Relaxed structures from a DFT study of W at the coincidence interface of Mo(110) with O-terminated α-quartz SiO2(0001)

They can include metastable forms and reference structures, such as a clean host or a free molecule. Learned potentials proposed many of the starting structures, and made any amorphous part.

A periodic cell (Mo100O72Si30W), relaxed in r2SCAN with the first 35 atoms held:
203
Lattice="-5.4572 7.7176 0 -11.8239 -5.1451 0 0.0711 -0.8247 23.7967" pbc="T T T"
Mo -11.497 -1.322 0.016
Mo -6.066 6.372 0.036
Mo -10.755 -3.882 0.142
Mo -14.227 -1.244 0.085
Mo -3.311 -1.147 0.101
Mo -9.755 1.146 0.109
Mo -10.728 4.047 0.104
Mo -8.928 -1.288 0.152
Mo -15.163 1.236 0.177
Mo -4.249 1.394 0.173
Mo -5.194 3.97 0.153
Si -12.531 -2.792 21.05
Si -7.523 -2.19 21.165
Si -2.848 -1.933 21.163
Si -14.877 1.474 21.179
Si -10.098 1.715 21.177
Si -5.642 1.717 21.191
O -11.284 -2.181 21.86
O -13.486 1.748 22.001
O -7.02 1.66 22.048
O -8.462 -3.113 22.134
O -4.182 -2.129 22.053
O -1.855 1.932 22.136
O -6.837 -1.115 22.19
O -10.925 0.724 22.181
O -9.459 2.805 22.216
O -1.784 -1.354 22.317
O -4.506 1.902 22.337
O -16.039 1.476 22.351
Mo -13.236 3.101 23.634
Mo -7.103 0.399 23.694
Mo -1.542 0.508 23.728
Mo -12.432 0.595 23.664
Mo -7.851 2.904 23.659
Mo -5.852 -2.061 23.792
Mo -11.585 2.619 2.143
Mo -11.58 -5.105 2.21
Mo -9.723 -2.566 2.227
Mo -13.321 0.014 2.231
Mo -10.665 0.044 2.245
Mo -7.889 -0.006 2.249
Mo -5.202 0.037 2.209
Mo -14.247 2.586 2.201
Mo -8.794 2.592 2.157
Mo -6.119 2.616 2.205
Mo -3.338 2.594 2.226
Mo -9.714 5.157 2.215
Mo -7.017 5.182 2.211
Mo -12.467 -2.543 2.257
Mo -7.019 -2.511 2.252
Mo -2.426 0.029 2.283
Mo -4.252 5.175 2.264
Mo -6.078 -1.273 4.45
Mo -9.741 1.32 4.441
Mo -10.621 3.877 4.437
Mo -7.913 3.88 4.448
Mo -10.628 -3.839 4.475
Mo -14.267 -1.254 4.482
Mo -11.541 -1.279 4.482
Mo -3.365 -1.256 4.463
Mo -8.833 -1.245 4.466
Mo -15.181 1.316 4.46
Mo -12.445 1.316 4.464
Mo -7.005 1.312 4.451
Mo -4.27 1.311 4.473
Mo -1.541 1.314 4.466
Mo -13.352 3.882 4.453
Mo -5.182 3.874 4.466
Mo -6.083 6.444 4.477
Mo -11.544 -5.101 6.686
Mo -9.722 -2.552 6.7
Mo -6.999 -2.552 6.673
Mo -12.449 -2.544 6.699
Mo -13.359 0.008 6.686
Mo -10.641 0.026 6.701
Mo -7.907 0.018 6.67
Mo -5.177 0.031 6.679
Mo -2.434 0.026 6.697
Mo -14.275 2.597 6.688
Mo -11.55 2.597 6.69
Mo -8.817 2.604 6.681
Mo -6.09 2.603 6.681
Mo -3.354 2.597 6.696
Mo -9.724 5.162 6.685
Mo -6.994 5.174 6.685
Mo -4.26 5.166 6.696
Mo -10.62 -3.812 8.929
Mo -14.283 -1.278 8.941
Mo -6.075 -1.289 8.903
Mo -3.365 -1.264 8.913
Mo -8.858 -1.237 8.915
Mo -15.178 1.314 8.903
Mo -12.454 1.306 8.884
Mo -9.715 1.308 8.924
Mo -7.014 1.333 8.896
Mo -4.22 1.279 8.9
Mo -10.62 3.871 8.941
Mo -7.923 3.895 8.946
Mo -5.17 3.901 8.936
Mo -6.082 6.461 8.877
Mo -11.564 -1.264 9.02
Mo -1.52 1.324 9.003
W -13.37 3.878 8.951
Mo -5.204 0.029 10.945
Mo -11.537 2.466 10.946
Mo -7.007 5.32 10.943
Mo -11.49 -5.122 11.029
Mo -7.879 0 10.965
Mo -5.969 2.438 11.046
Mo -7.113 -2.398 11.103
Mo -13.413 0.074 11.053
Mo -14.241 2.586 11.142
Mo -4.291 5.194 11.127
Mo -9.567 -2.48 11.232
Mo -10.805 -0.013 11.211
Mo -2.267 0.068 11.166
Mo -3.53 2.539 11.21
Mo -8.797 2.768 11.26
Mo -9.77 4.97 11.267
O -10.2 -4.116 12.515
O -14.699 -0.96 12.503
O -4.109 -0.84 12.497
O -8.934 0.814 12.569
O -12.721 2.727 12.697
O -7.19 2.855 12.713
O -5.804 5.07 12.675
O -5.885 -2.802 12.799
O -0.634 0.113 12.843
O -2.962 1.37 12.825
O -10.169 -1.371 12.877
O -12.437 0.003 12.868
Si -13.576 -0.762 13.728
Si -9.305 -0.279 13.736
Si -3.681 0.197 13.693
Si -11.94 3.71 13.727
Si -6.463 3.969 13.658
Si -11.167 -4.709 13.763
O -13.038 -2.154 14.293
O -15.747 1.772 14.298
O -8.006 -0.912 14.466
O -10.749 2.948 14.525
O -5.292 3.244 14.497
O -4.932 0.671 14.592
O -2.639 -0.527 14.681
O -7.511 4.62 14.687
O -7.547 -3.461 14.819
O -10.201 0.401 14.885
O -14.193 -0.064 15.04
O -11.497 -3.925 15.136
Si -5.391 1.952 15.458
Si -7.799 -2.065 15.591
Si -15.217 1.032 15.626
Si -10.527 1.789 15.636
Si -8.062 5.845 15.565
Si -12.505 -2.777 15.674
O -4.078 -2.294 16.041
O -6.891 1.717 15.977
O -4.658 5.526 16.392
O -9.118 -2.186 16.486
O -11.86 1.571 16.488
O -11.682 -1.751 16.613
O -6.56 -1.741 16.555
O -1.899 1.827 16.586
O -14.421 1.954 16.692
O -9.337 2.177 16.652
O -4.474 2.241 16.732
O -7.153 6.165 16.851
Si -5.122 -1.98 17.222
Si -7.868 1.899 17.247
Si -10.336 -1.907 17.495
Si -13.044 1.825 17.537
Si -5.692 6.061 17.516
Si -3.102 2.329 17.55
O -4.707 -0.613 17.964
O -11.559 -5.38 18.051
O -14.735 -1.307 18.079
O -7.787 0.553 18.145
O -7.453 3.158 18.169
O -10.55 4.507 18.271
O -10.107 -0.556 18.357
O -12.79 3.2 18.355
O -10.423 -3.125 18.531
O -13.086 0.609 18.596
O -3.241 1.38 18.842
O -5.782 5.081 18.783
Si -10.954 -4.463 19.222
Si -8.78 -0.167 19.205
Si -13.915 -0.591 19.276
Si -4.084 0.079 19.272
Si -11.527 3.671 19.254
Si -6.687 3.898 19.381
O -8.202 -1.513 19.867
O -10.859 2.366 19.912
O -12.974 -1.695 19.953
O -3.006 -0.872 19.982
O -15.191 2.573 20.038
O -5.657 2.94 20.151
O -12.139 -4.15 20.266
O -5.289 0.411 20.302
O -14.863 0.032 20.434
O -8.986 0.827 20.438
O -6.403 -3.13 20.517
O -7.751 4.435 20.473

A periodic cell (Mo100O72Si30W), relaxed in r2SCAN with the first 35 atoms held:
203
Lattice="-5.4572 7.7176 0 -11.8239 -5.1451 0 0.0711 -0.8247 23.7967" pbc="T T T"
Mo -11.497 -1.322 0.016
Mo -6.066 6.372 0.036
Mo -10.755 -3.882 0.142
Mo -14.227 -1.244 0.085
Mo -3.311 -1.147 0.101
Mo -9.755 1.146 0.109
Mo -10.728 4.047 0.104
Mo -8.928 -1.288 0.152
Mo -15.163 1.236 0.177
Mo -4.249 1.394 0.173
Mo -5.194 3.97 0.153
Si -12.531 -2.792 21.05
Si -7.523 -2.19 21.165
Si -2.848 -1.933 21.163
Si -14.877 1.474 21.179
Si -10.098 1.715 21.177
Si -5.642 1.717 21.191
O -11.284 -2.181 21.86
O -13.486 1.748 22.001
O -7.02 1.66 22.048
O -8.462 -3.113 22.134
O -4.182 -2.129 22.053
O -1.855 1.932 22.136
O -6.837 -1.115 22.19
O -10.925 0.724 22.181
O -9.459 2.805 22.216
O -1.784 -1.354 22.317
O -4.506 1.902 22.337
O -16.039 1.476 22.351
Mo -13.236 3.101 23.634
Mo -7.103 0.399 23.694
Mo -1.542 0.508 23.728
Mo -12.432 0.595 23.664
Mo -7.851 2.904 23.659
Mo -5.852 -2.061 23.792
Mo -11.585 2.619 2.143
Mo -11.581 -5.105 2.209
Mo -9.723 -2.567 2.227
Mo -13.321 0.013 2.231
Mo -10.665 0.044 2.245
Mo -7.889 -0.006 2.249
Mo -5.202 0.037 2.209
Mo -14.247 2.586 2.201
Mo -8.794 2.592 2.157
Mo -6.119 2.616 2.205
Mo -3.338 2.594 2.226
Mo -9.714 5.157 2.215
Mo -7.018 5.182 2.211
Mo -12.468 -2.543 2.257
Mo -7.019 -2.512 2.252
Mo -2.426 0.028 2.283
Mo -4.251 5.175 2.264
Mo -9.74 1.319 4.44
Mo -7.006 1.311 4.45
Mo -10.621 3.877 4.437
Mo -7.913 3.88 4.448
Mo -10.628 -3.839 4.474
Mo -14.267 -1.254 4.482
Mo -11.541 -1.279 4.482
Mo -6.079 -1.274 4.451
Mo -3.365 -1.256 4.464
Mo -8.833 -1.245 4.466
Mo -15.181 1.317 4.46
Mo -12.446 1.316 4.463
Mo -4.27 1.311 4.473
Mo -1.542 1.314 4.467
Mo -13.353 3.882 4.454
Mo -5.182 3.874 4.464
Mo -6.084 6.444 4.477
Mo -11.543 -5.1 6.685
Mo -9.723 -2.553 6.7
Mo -6.999 -2.552 6.673
Mo -12.449 -2.544 6.699
Mo -13.359 0.009 6.686
Mo -10.642 0.025 6.701
Mo -7.908 0.017 6.671
Mo -5.178 0.03 6.678
Mo -2.435 0.025 6.698
Mo -14.275 2.596 6.688
Mo -11.55 2.595 6.689
Mo -8.819 2.602 6.68
Mo -6.09 2.602 6.68
Mo -3.355 2.597 6.696
Mo -9.726 5.161 6.685
Mo -6.994 5.172 6.686
Mo -4.26 5.166 6.695
Mo -10.617 -3.812 8.928
Mo -14.281 -1.278 8.942
Mo -6.075 -1.289 8.903
Mo -3.367 -1.264 8.914
Mo -8.859 -1.237 8.914
Mo -15.18 1.312 8.903
Mo -12.454 1.308 8.884
Mo -9.717 1.308 8.922
Mo -7.014 1.333 8.896
Mo -4.22 1.28 8.9
Mo -10.624 3.87 8.943
Mo -7.927 3.894 8.944
W -5.169 3.894 8.936
Mo -6.081 6.463 8.876
Mo -11.563 -1.265 9.02
Mo -1.518 1.322 9.003
Mo -13.37 3.872 8.951
Mo -5.205 0.03 10.947
Mo -7.004 5.316 10.937
Mo -11.489 -5.12 11.028
Mo -7.881 0 10.962
Mo -11.535 2.463 10.951
Mo -7.117 -2.399 11.1
Mo -13.413 0.076 11.054
Mo -5.973 2.435 11.051
Mo -14.24 2.585 11.142
Mo -4.289 5.194 11.127
Mo -9.569 -2.482 11.231
Mo -10.805 -0.016 11.21
Mo -2.265 0.068 11.167
Mo -3.532 2.536 11.211
Mo -8.798 2.769 11.26
Mo -9.773 4.97 11.266
O -10.199 -4.117 12.515
O -14.698 -0.961 12.503
O -4.11 -0.839 12.498
O -8.937 0.815 12.566
O -12.722 2.726 12.698
O -7.196 2.857 12.717
O -5.805 5.069 12.673
O -5.89 -2.801 12.796
O -0.632 0.11 12.842
O -2.959 1.371 12.824
O -10.167 -1.371 12.879
O -12.436 0 12.869
Si -13.576 -0.764 13.728
Si -9.306 -0.277 13.736
Si -3.68 0.199 13.693
Si -11.943 3.712 13.727
Si -6.465 3.971 13.659
Si -11.166 -4.71 13.763
O -13.039 -2.156 14.294
O -15.744 1.772 14.297
O -8.006 -0.908 14.466
O -10.752 2.953 14.526
O -5.293 3.246 14.497
O -4.932 0.673 14.59
O -2.639 -0.523 14.682
O -7.51 4.624 14.689
O -7.552 -3.458 14.816
O -10.202 0.405 14.884
O -14.192 -0.065 15.04
O -11.497 -3.926 15.136
Si -5.392 1.954 15.457
Si -7.801 -2.063 15.59
Si -15.217 1.031 15.625
Si -10.528 1.792 15.635
Si -8.061 5.849 15.567
Si -12.504 -2.778 15.675
O -4.078 -2.291 16.042
O -6.891 1.717 15.977
O -4.659 5.527 16.39
O -9.119 -2.184 16.486
O -11.86 1.573 16.488
O -11.682 -1.751 16.612
O -6.561 -1.742 16.554
O -1.898 1.826 16.588
O -14.421 1.954 16.692
O -9.337 2.179 16.651
O -4.473 2.242 16.731
O -7.153 6.169 16.853
Si -5.123 -1.979 17.222
Si -7.868 1.9 17.246
Si -10.337 -1.906 17.495
Si -13.044 1.825 17.537
Si -5.692 6.062 17.516
Si -3.102 2.328 17.55
O -4.709 -0.613 17.965
O -11.557 -5.381 18.051
O -14.735 -1.307 18.079
O -7.789 0.554 18.145
O -7.453 3.158 18.169
O -10.551 4.508 18.27
O -10.109 -0.556 18.358
O -12.791 3.2 18.355
O -10.423 -3.125 18.531
O -13.085 0.609 18.596
O -3.243 1.38 18.842
O -5.782 5.081 18.782
Si -10.953 -4.463 19.223
Si -8.781 -0.167 19.205
Si -13.915 -0.591 19.276
Si -4.084 0.079 19.273
Si -11.527 3.671 19.254
Si -6.686 3.898 19.381
O -8.202 -1.513 19.867
O -10.859 2.365 19.912
O -12.975 -1.695 19.953
O -3.007 -0.872 19.982
O -15.19 2.573 20.039
O -5.657 2.94 20.151
O -12.139 -4.15 20.266
O -5.29 0.411 20.302
O -14.863 0.032 20.434
O -8.986 0.827 20.438
O -6.403 -3.13 20.517
O -7.75 4.436 20.473

A periodic cell (Mo100O72Si30W), relaxed in r2SCAN with the first 35 atoms held:
203
Lattice="-5.4572 7.7176 0 -11.8239 -5.1451 0 0.0711 -0.8247 23.7967" pbc="T T T"
Mo -11.497 -1.322 0.016
Mo -6.066 6.372 0.036
Mo -10.755 -3.882 0.142
Mo -14.227 -1.244 0.085
Mo -3.311 -1.147 0.101
Mo -9.755 1.146 0.109
Mo -10.728 4.047 0.104
Mo -8.928 -1.288 0.152
Mo -15.163 1.236 0.177
Mo -4.249 1.394 0.173
Mo -5.194 3.97 0.153
Si -12.531 -2.792 21.05
Si -7.523 -2.19 21.165
Si -2.848 -1.933 21.163
Si -14.877 1.474 21.179
Si -10.098 1.715 21.177
Si -5.642 1.717 21.191
O -11.284 -2.181 21.86
O -13.486 1.748 22.001
O -7.02 1.66 22.048
O -8.462 -3.113 22.134
O -4.182 -2.129 22.053
O -1.855 1.932 22.136
O -6.837 -1.115 22.19
O -10.925 0.724 22.181
O -9.459 2.805 22.216
O -1.784 -1.354 22.317
O -4.506 1.902 22.337
O -16.039 1.476 22.351
Mo -13.236 3.101 23.634
Mo -7.103 0.399 23.694
Mo -1.542 0.508 23.728
Mo -12.432 0.595 23.664
Mo -7.851 2.904 23.659
Mo -5.852 -2.061 23.792
Mo -11.585 2.619 2.143
Mo -11.58 -5.106 2.209
Mo -9.723 -2.567 2.227
Mo -13.321 0.013 2.231
Mo -10.665 0.044 2.244
Mo -7.889 -0.006 2.249
Mo -5.202 0.037 2.209
Mo -14.247 2.585 2.201
Mo -8.793 2.591 2.157
Mo -6.119 2.616 2.205
Mo -3.338 2.594 2.226
Mo -9.713 5.157 2.215
Mo -7.017 5.182 2.211
Mo -12.467 -2.543 2.256
Mo -7.019 -2.512 2.252
Mo -2.426 0.028 2.283
Mo -4.251 5.175 2.264
Mo -9.74 1.319 4.44
Mo -10.62 3.877 4.436
Mo -7.913 3.88 4.447
Mo -10.627 -3.84 4.474
Mo -14.268 -1.256 4.48
Mo -11.541 -1.279 4.482
Mo -6.079 -1.275 4.45
Mo -3.365 -1.256 4.463
Mo -8.833 -1.245 4.466
Mo -15.18 1.316 4.461
Mo -12.445 1.315 4.462
Mo -7.005 1.311 4.451
Mo -4.27 1.31 4.473
Mo -1.541 1.313 4.466
Mo -13.353 3.881 4.454
Mo -5.182 3.874 4.465
Mo -6.083 6.444 4.476
Mo -11.543 -5.102 6.686
Mo -9.722 -2.553 6.7
Mo -6.998 -2.552 6.671
Mo -12.448 -2.546 6.698
Mo -13.36 0.008 6.684
Mo -10.641 0.025 6.702
Mo -7.907 0.016 6.67
Mo -5.177 0.031 6.678
Mo -2.434 0.025 6.697
Mo -14.274 2.596 6.689
Mo -11.547 2.596 6.686
Mo -8.816 2.603 6.68
Mo -6.09 2.603 6.68
Mo -3.354 2.596 6.696
Mo -9.725 5.161 6.685
Mo -6.995 5.173 6.684
Mo -4.261 5.165 6.695
Mo -10.617 -3.814 8.927
Mo -14.282 -1.278 8.941
Mo -6.074 -1.29 8.902
Mo -3.366 -1.265 8.913
Mo -8.857 -1.238 8.915
Mo -15.18 1.311 8.903
W -12.453 1.305 8.884
Mo -9.715 1.308 8.922
Mo -7.012 1.332 8.894
Mo -4.22 1.279 8.9
Mo -10.622 3.868 8.944
Mo -7.924 3.895 8.945
Mo -5.171 3.899 8.935
Mo -6.082 6.46 8.877
Mo -11.563 -1.268 9.018
Mo -1.518 1.322 9.003
Mo -13.367 3.872 8.95
Mo -5.206 0.027 10.946
Mo -7.008 5.321 10.943
Mo -11.487 -5.121 11.027
Mo -7.877 0.001 10.962
Mo -5.97 2.439 11.045
Mo -11.53 2.465 10.966
Mo -7.116 -2.4 11.1
Mo -13.418 0.07 11.059
Mo -14.238 2.583 11.144
Mo -4.292 5.193 11.129
Mo -9.564 -2.485 11.231
Mo -10.814 -0.018 11.21
Mo -2.262 0.071 11.167
Mo -3.532 2.538 11.211
Mo -8.796 2.766 11.255
Mo -9.769 4.975 11.259
O -10.193 -4.121 12.515
O -14.707 -0.964 12.509
O -4.116 -0.844 12.499
O -8.932 0.818 12.566
O -12.727 2.717 12.707
O -7.19 2.858 12.71
O -5.805 5.075 12.677
O -5.893 -2.809 12.793
O -0.632 0.117 12.841
O -2.963 1.366 12.823
O -10.166 -1.366 12.872
O -12.44 -0.009 12.871
Si -13.581 -0.769 13.732
Si -9.304 -0.274 13.733
Si -3.683 0.194 13.692
Si -11.946 3.709 13.73
Si -6.462 3.971 13.658
Si -11.165 -4.711 13.762
O -13.047 -2.162 14.298
O -15.747 1.769 14.298
O -8.007 -0.908 14.465
O -10.752 2.954 14.528
O -5.291 3.244 14.495
O -4.932 0.67 14.592
O -2.639 -0.529 14.678
O -7.51 4.618 14.689
O -7.552 -3.457 14.819
O -10.202 0.406 14.881
O -14.193 -0.067 15.043
O -11.493 -3.924 15.134
Si -5.39 1.952 15.457
Si -7.8 -2.061 15.591
Si -15.218 1.03 15.627
Si -10.527 1.792 15.635
Si -8.061 5.845 15.565
Si -12.504 -2.78 15.676
O -4.078 -2.293 16.041
O -6.889 1.718 15.979
O -4.659 5.525 16.393
O -9.117 -2.18 16.488
O -11.86 1.571 16.488
O -11.681 -1.75 16.61
O -6.559 -1.739 16.552
O -1.893 1.821 16.594
O -14.421 1.954 16.692
O -9.336 2.178 16.65
O -4.468 2.241 16.728
O -7.153 6.167 16.851
Si -5.123 -1.979 17.221
Si -7.868 1.9 17.247
Si -10.337 -1.905 17.495
Si -13.044 1.825 17.537
Si -5.693 6.061 17.516
Si -3.1 2.327 17.552
O -4.707 -0.613 17.964
O -11.558 -5.381 18.051
O -14.734 -1.308 18.079
O -7.789 0.553 18.145
O -7.453 3.158 18.17
O -10.552 4.508 18.27
O -10.11 -0.556 18.359
O -12.79 3.2 18.354
O -10.425 -3.125 18.529
O -13.086 0.609 18.596
O -3.244 1.381 18.844
O -5.784 5.082 18.784
Si -10.954 -4.463 19.222
Si -8.781 -0.167 19.205
Si -13.915 -0.591 19.276
Si -4.085 0.078 19.273
Si -11.527 3.671 19.254
Si -6.687 3.898 19.381
O -8.203 -1.513 19.868
O -10.858 2.366 19.912
O -12.974 -1.695 19.953
O -3.006 -0.872 19.982
O -15.191 2.573 20.039
O -5.657 2.94 20.151
O -12.139 -4.15 20.265
O -5.29 0.41 20.302
O -14.863 0.032 20.433
O -8.986 0.827 20.438
O -6.404 -3.13 20.517
O -7.751 4.435 20.473

A periodic cell (Mo100O72Si30W), relaxed in r2SCAN with the first 35 atoms held:
203
Lattice="-5.4572 7.7176 0 -11.8239 -5.1451 0 0.0711 -0.8247 23.7967" pbc="T T T"
Mo -11.497 -1.322 0.016
Mo -6.066 6.372 0.036
Mo -10.755 -3.882 0.142
Mo -14.227 -1.244 0.085
Mo -3.311 -1.147 0.101
Mo -9.755 1.146 0.109
Mo -10.728 4.047 0.104
Mo -8.928 -1.288 0.152
Mo -15.163 1.236 0.177
Mo -4.249 1.394 0.173
Mo -5.194 3.97 0.153
Si -12.531 -2.792 21.05
Si -7.523 -2.19 21.165
Si -2.848 -1.933 21.163
Si -14.877 1.474 21.179
Si -10.098 1.715 21.177
Si -5.642 1.717 21.191
O -11.284 -2.181 21.86
O -13.486 1.748 22.001
O -7.02 1.66 22.048
O -8.462 -3.113 22.134
O -4.182 -2.129 22.053
O -1.855 1.932 22.136
O -6.837 -1.115 22.19
O -10.925 0.724 22.181
O -9.459 2.805 22.216
O -1.784 -1.354 22.317
O -4.506 1.902 22.337
O -16.039 1.476 22.351
Mo -13.236 3.101 23.634
Mo -7.103 0.399 23.694
Mo -1.542 0.508 23.728
Mo -12.432 0.595 23.664
Mo -7.851 2.904 23.659
Mo -5.852 -2.061 23.792
Mo -11.585 2.619 2.143
Mo -11.58 -5.106 2.209
Mo -9.723 -2.567 2.227
Mo -13.321 0.014 2.231
Mo -10.665 0.044 2.245
Mo -7.889 -0.006 2.249
Mo -5.202 0.037 2.209
Mo -14.248 2.585 2.201
Mo -8.794 2.591 2.157
Mo -6.119 2.616 2.205
Mo -3.338 2.593 2.226
Mo -9.713 5.157 2.215
Mo -7.017 5.181 2.211
Mo -12.467 -2.543 2.257
Mo -7.019 -2.512 2.252
Mo -2.426 0.028 2.283
Mo -4.251 5.174 2.264
Mo -9.74 1.319 4.44
Mo -10.621 3.876 4.437
Mo -7.913 3.88 4.448
Mo -10.629 -3.839 4.475
Mo -14.267 -1.254 4.48
Mo -11.541 -1.279 4.482
Mo -6.079 -1.275 4.451
Mo -3.366 -1.257 4.463
Mo -8.833 -1.246 4.466
Mo -15.181 1.316 4.461
Mo -12.445 1.316 4.462
Mo -7.005 1.311 4.451
Mo -4.271 1.309 4.471
Mo -1.541 1.313 4.466
Mo -13.352 3.881 4.454
Mo -5.182 3.874 4.465
Mo -6.084 6.443 4.477
Mo -11.543 -5.102 6.686
Mo -9.722 -2.553 6.7
Mo -7 -2.553 6.672
Mo -12.449 -2.544 6.699
Mo -13.36 0.008 6.685
Mo -10.641 0.025 6.701
Mo -7.907 0.016 6.671
Mo -5.177 0.03 6.679
Mo -2.434 0.023 6.696
Mo -14.275 2.597 6.687
Mo -11.549 2.595 6.69
Mo -8.818 2.602 6.681
Mo -6.091 2.602 6.68
Mo -3.355 2.596 6.694
Mo -9.726 5.16 6.685
Mo -6.995 5.172 6.684
Mo -4.259 5.165 6.696
Mo -10.617 -3.813 8.928
W -14.284 -1.279 8.942
Mo -6.074 -1.289 8.902
Mo -3.366 -1.266 8.913
Mo -8.857 -1.238 8.915
Mo -15.18 1.314 8.901
Mo -12.455 1.306 8.886
Mo -9.716 1.307 8.923
Mo -7.014 1.332 8.895
Mo -4.219 1.279 8.899
Mo -10.623 3.868 8.943
Mo -7.926 3.895 8.946
Mo -5.175 3.898 8.935
Mo -6.082 6.459 8.877
Mo -11.565 -1.265 9.019
Mo -1.518 1.321 9.001
Mo -13.368 3.872 8.951
Mo -5.206 0.029 10.946
Mo -7.006 5.321 10.944
Mo -11.486 -5.121 11.027
Mo -7.878 0 10.963
Mo -5.969 2.437 11.045
Mo -11.535 2.462 10.95
Mo -7.116 -2.4 11.1
Mo -13.414 0.077 11.058
Mo -14.239 2.586 11.143
Mo -4.288 5.19 11.127
Mo -9.566 -2.483 11.233
Mo -10.807 -0.018 11.214
Mo -2.263 0.069 11.166
Mo -3.524 2.543 11.204
Mo -8.796 2.768 11.257
Mo -9.771 4.97 11.264
O -10.197 -4.118 12.515
O -14.698 -0.959 12.508
O -4.111 -0.842 12.497
O -8.932 0.816 12.567
O -12.721 2.721 12.7
O -7.187 2.86 12.71
O -5.799 5.076 12.675
O -5.89 -2.804 12.794
O -0.632 0.114 12.841
O -2.96 1.369 12.82
O -10.161 -1.372 12.88
O -12.43 -0.007 12.872
Si -13.573 -0.765 13.731
Si -9.301 -0.276 13.737
Si -3.68 0.198 13.69
Si -11.942 3.71 13.726
Si -6.46 3.973 13.656
Si -11.166 -4.711 13.762
O -13.044 -2.16 14.298
O -15.745 1.77 14.297
O -8.002 -0.907 14.468
O -10.75 2.953 14.526
O -5.29 3.247 14.496
O -4.931 0.673 14.588
O -2.639 -0.525 14.68
O -7.509 4.623 14.684
O -7.55 -3.459 14.816
O -10.199 0.405 14.884
O -14.186 -0.062 15.041
O -11.496 -3.928 15.136
Si -5.389 1.954 15.456
Si -7.798 -2.064 15.59
Si -15.214 1.032 15.625
Si -10.525 1.792 15.635
Si -8.059 5.848 15.564
Si -12.503 -2.781 15.677
O -4.075 -2.293 16.042
O -6.889 1.719 15.977
O -4.654 5.526 16.392
O -9.116 -2.185 16.486
O -11.858 1.573 16.489
O -11.679 -1.752 16.611
O -6.558 -1.744 16.554
O -1.894 1.822 16.593
O -14.419 1.957 16.691
O -9.335 2.18 16.65
O -4.469 2.241 16.728
O -7.149 6.167 16.848
Si -5.12 -1.981 17.222
Si -7.866 1.9 17.246
Si -10.335 -1.907 17.495
Si -13.043 1.826 17.537
Si -5.69 6.061 17.515
Si -3.1 2.327 17.551
O -4.707 -0.614 17.964
O -11.556 -5.381 18.05
O -14.734 -1.307 18.079
O -7.787 0.554 18.144
O -7.451 3.158 18.169
O -10.548 4.507 18.271
O -10.107 -0.556 18.356
O -12.789 3.201 18.355
O -10.422 -3.124 18.531
O -13.086 0.61 18.595
O -3.244 1.381 18.844
O -5.782 5.082 18.782
Si -10.953 -4.462 19.223
Si -8.78 -0.166 19.204
Si -13.914 -0.591 19.276
Si -4.085 0.079 19.273
Si -11.526 3.671 19.255
Si -6.686 3.898 19.381
O -8.202 -1.512 19.867
O -10.859 2.365 19.913
O -12.974 -1.694 19.953
O -3.007 -0.872 19.982
O -15.19 2.574 20.04
O -5.656 2.94 20.151
O -12.139 -4.15 20.265
O -5.291 0.41 20.302
O -14.863 0.032 20.433
O -8.986 0.828 20.437
O -6.403 -3.13 20.517
O -7.75 4.436 20.472
